Relaxed structures: Fm-3m Cu(111) on P42/mnm RuO2(110)

15 cells of Cu(111) on 4 of RuO2(110), with [13-4] along [1-12]; the film is strained by −1.4% and −3.6% in the plane and +1.7% along its normal. The learned potential PET-MAD placed the film on the substrate, for up to three pairs of terminations. DFT then relaxed up to 6 Å on each side of the interface, with the rest of the substrate held and the rest of the film rigid, and the same atoms of each slab alone.

The interface (Cu90O64Ru32), relaxed in r2SCAN+rVV10:
186
Lattice="6.2205 6.3195 0 -6.2205 6.3195 0 0 0 38.4" pbc="T T F"
O -0.004 0.005 7.35
O -3.115 6.324 7.35
O -0.004 6.324 7.35
O 3.106 6.324 7.35
Ru -4.668 6.321 8.442
Ru -1.557 6.321 8.442
Ru 1.553 6.32 8.442
Ru 4.663 6.321 8.442
O -1.554 1.961 8.474
O 1.556 1.961 8.474
O -1.553 4.363 8.473
O 1.558 4.363 8.473
O -1.554 8.28 8.474
O 1.556 8.28 8.474
O -1.553 10.682 8.473
O 1.558 10.682 8.473
Ru -3.108 3.162 8.618
Ru 0.002 3.162 8.618
Ru 3.112 3.162 8.618
Ru 0.002 9.482 8.618
O 0.002 0.001 9.732
O -3.109 6.321 9.732
O 0.002 6.321 9.732
O 3.112 6.321 9.732
O -0.001 3.159 10.487
O 3.109 3.159 10.487
O -0.001 9.479 10.487
O 3.109 9.479 10.487
Ru 0.001 0.002 11.672
Ru -1.555 3.16 11.702
Ru 1.555 3.16 11.702
O -4.664 5.1 11.688
O -1.553 5.1 11.688
O 1.557 5.1 11.688
O 4.667 5.1 11.688
Ru -3.109 6.322 11.672
Ru 0.001 6.322 11.672
Ru 3.112 6.322 11.672
O -4.664 7.54 11.686
O -1.554 7.54 11.686
O 1.556 7.54 11.686
O 4.667 7.54 11.686
Ru -1.555 9.48 11.702
Ru 1.555 9.48 11.702
O -3.11 3.16 12.921
O 0 3.16 12.921
O 3.11 3.16 12.921
O 0 9.479 12.921
O 0 0 13.622
O -3.11 6.319 13.622
O 0 6.319 13.622
O 3.11 6.319 13.622
Ru 0.001 3.148 14.835
O -1.553 4.373 14.834
O 1.555 4.375 14.839
Ru -3.111 9.467 14.835
Ru -0.001 9.468 14.831
Ru 3.111 9.468 14.831
O -1.558 10.693 14.835
O 1.555 10.693 14.828
O -1.555 1.922 14.867
O 1.555 1.921 14.87
Ru -4.666 6.302 14.874
Ru -1.554 6.303 14.875
Ru 1.555 6.306 14.875
Ru 4.664 6.303 14.875
O -1.555 8.241 14.868
O 1.555 8.243 14.864
O -3.113 6.286 16.098
O -0.002 6.289 16.102
O 3.111 6.29 16.102
O 0.002 12.606 16.099
O -3.109 3.231 16.741
O -0.001 9.548 16.741
O 0.003 3.214 16.751
O 3.106 3.212 16.75
Ru -1.557 3.199 17.933
O 1.556 7.603 17.949
Ru -1.554 9.512 17.934
Ru 1.555 9.534 17.918
Ru -0.013 0.044 18.04
Ru 1.555 3.165 17.952
Ru -3.101 6.363 18.038
Ru 0.01 6.374 18.047
Ru 3.103 6.376 18.048
O -4.666 7.566 17.993
O -1.548 7.585 17.971
O 4.657 7.59 17.966
O -4.668 5.129 18.1
O -1.543 5.123 18.117
O 4.652 5.121 18.122
O 1.557 5.116 18.177
O -0.016 3.022 19.215
O -3.095 9.335 19.216
O 0.017 9.395 19.243
O 3.091 9.408 19.259
Cu 1.596 5.907 20.423
Cu -0.806 1.669 20.619
Cu -0.936 5.916 20.593
Cu 4.143 5.915 20.561
Cu 2.884 7.944 20.599
Cu -2.205 7.993 20.631
Cu 0.311 7.952 20.6
Cu -3.394 5.907 20.731
Cu 0.389 12.226 20.716
Cu 1.609 1.67 20.76
Cu -2.147 3.835 20.819
Cu 1.609 10.128 20.783
Cu -0.863 10.161 20.826
Cu 0.346 3.883 20.872
Cu 2.858 3.89 20.877
Cu 0.369 6.523 22.635
Cu 2.841 6.518 22.622
Cu -2.121 6.554 22.746
Cu 5.328 6.551 22.728
Cu 1.604 8.625 22.746
Cu -2.132 2.314 22.764
Cu 0.352 2.335 22.82
Cu -3.387 4.437 22.848
Cu -4.618 6.553 22.817
Cu -0.881 8.636 22.77
Cu -3.366 8.657 22.824
Cu 0.379 10.756 22.846
Cu -0.914 4.445 22.851
Cu 1.601 4.442 22.858
Cu 4.12 4.444 22.852
Cu -0.873 7.222 24.844
Cu 1.605 7.212 24.816
Cu 4.081 7.22 24.837
Cu 0.35 0.912 24.881
Cu -0.897 3.017 24.897
Cu 1.602 3.021 24.906
Cu -4.616 5.133 24.904
Cu -2.137 5.137 24.893
Cu 0.354 5.135 24.88
Cu 2.852 5.134 24.879
Cu -3.365 7.232 24.884
Cu -2.117 9.338 24.899
Cu 0.366 9.327 24.886
Cu 2.843 9.326 24.886
Cu -0.876 11.456 24.89
Cu -0.885 1.616 26.974
Cu -2.129 3.723 26.974
Cu 0.359 3.723 26.974
Cu 2.848 3.723 26.974
Cu -3.373 5.829 26.974
Cu -0.885 5.829 26.974
Cu 1.603 5.829 26.974
Cu 4.092 5.829 26.974
Cu -4.617 7.936 26.974
Cu -2.129 7.936 26.974
Cu 0.359 7.936 26.974
Cu 2.848 7.936 26.974
Cu -0.885 10.042 26.974
Cu 1.603 10.042 26.974
Cu 0.359 12.149 26.974
Cu -2.132 2.298 29.033
Cu 0.356 2.298 29.033
Cu -3.376 4.404 29.033
Cu -0.888 4.404 29.033
Cu 1.6 4.404 29.033
Cu 4.088 4.404 29.033
Cu -4.62 6.511 29.033
Cu -2.132 6.511 29.033
Cu 0.356 6.511 29.033
Cu 2.844 6.511 29.033
Cu 5.332 6.511 29.033
Cu -3.376 8.617 29.033
Cu -0.888 8.617 29.033
Cu 1.6 8.617 29.033
Cu 0.356 10.724 29.033
Cu 0.358 0.878 31.097
Cu -0.887 2.985 31.097
Cu 1.602 2.985 31.097
Cu -4.619 5.091 31.097
Cu -2.131 5.091 31.097
Cu 0.357 5.091 31.097
Cu 2.846 5.091 31.097
Cu -3.375 7.198 31.097
Cu -0.887 7.198 31.097
Cu 1.602 7.198 31.097
Cu 4.09 7.198 31.097
Cu -2.131 9.304 31.097
Cu 0.357 9.304 31.097
Cu 2.846 9.304 31.097
Cu -0.887 11.411 31.097

The strained slab of Fm-3m Cu(111) alone (Cu90), relaxed in r2SCAN+rVV10:
90
Lattice="6.2205 6.3195 0 -6.2205 6.3195 0 0 0 24" pbc="T T F"
Cu -0.886 1.593 6.778
Cu -2.13 3.7 6.777
Cu 0.358 3.7 6.778
Cu 2.847 3.7 6.777
Cu -3.374 5.807 6.778
Cu -0.886 5.807 6.778
Cu 1.603 5.806 6.779
Cu 4.091 5.806 6.778
Cu -4.618 7.913 6.778
Cu -2.13 7.913 6.779
Cu 0.359 7.913 6.779
Cu 2.847 7.913 6.779
Cu -0.886 10.02 6.778
Cu 1.603 10.02 6.778
Cu 0.358 12.126 6.778
Cu -2.129 2.28 8.861
Cu 0.358 2.28 8.861
Cu -3.373 4.387 8.86
Cu -0.885 4.387 8.861
Cu 1.603 4.387 8.861
Cu 4.09 4.387 8.86
Cu -4.618 6.493 8.861
Cu -2.13 6.493 8.862
Cu 0.358 6.493 8.861
Cu 2.847 6.493 8.862
Cu 5.335 6.493 8.861
Cu -3.374 8.6 8.861
Cu -0.885 8.6 8.862
Cu 1.603 8.6 8.862
Cu 0.359 10.706 8.86
Cu 0.359 0.864 10.943
Cu -0.885 2.97 10.943
Cu 1.603 2.97 10.943
Cu -4.617 5.077 10.942
Cu -2.129 5.077 10.943
Cu 0.359 5.077 10.943
Cu 2.847 5.077 10.943
Cu -3.373 7.183 10.943
Cu -0.885 7.183 10.944
Cu 1.603 7.184 10.943
Cu 4.092 7.183 10.943
Cu -2.13 9.29 10.943
Cu 0.359 9.29 10.944
Cu 2.848 9.29 10.943
Cu -0.885 11.396 10.942
Cu -0.885 1.552 13.034
Cu -2.129 3.658 13.034
Cu 0.359 3.658 13.034
Cu 2.848 3.658 13.034
Cu -3.373 5.765 13.034
Cu -0.885 5.765 13.034
Cu 1.603 5.765 13.034
Cu 4.092 5.765 13.034
Cu -4.617 7.871 13.034
Cu -2.129 7.871 13.034
Cu 0.359 7.871 13.034
Cu 2.848 7.871 13.034
Cu -0.885 9.978 13.034
Cu 1.603 9.978 13.034
Cu 0.359 12.084 13.034
Cu -2.132 2.233 15.093
Cu 0.356 2.233 15.093
Cu -3.376 4.34 15.093
Cu -0.888 4.34 15.093
Cu 1.6 4.34 15.093
Cu 4.088 4.34 15.093
Cu -4.62 6.446 15.093
Cu -2.132 6.446 15.093
Cu 0.356 6.446 15.093
Cu 2.844 6.446 15.093
Cu 5.332 6.446 15.093
Cu -3.376 8.553 15.093
Cu -0.888 8.553 15.093
Cu 1.6 8.553 15.093
Cu 0.356 10.659 15.093
Cu 0.358 0.813 17.157
Cu -0.887 2.92 17.157
Cu 1.602 2.92 17.157
Cu -4.619 5.026 17.157
Cu -2.131 5.026 17.157
Cu 0.358 5.026 17.157
Cu 2.846 5.026 17.157
Cu -3.375 7.133 17.157
Cu -0.887 7.133 17.157
Cu 1.602 7.133 17.157
Cu 4.09 7.133 17.157
Cu -2.131 9.239 17.157
Cu 0.358 9.239 17.157
Cu 2.846 9.239 17.157
Cu -0.886 11.346 17.157
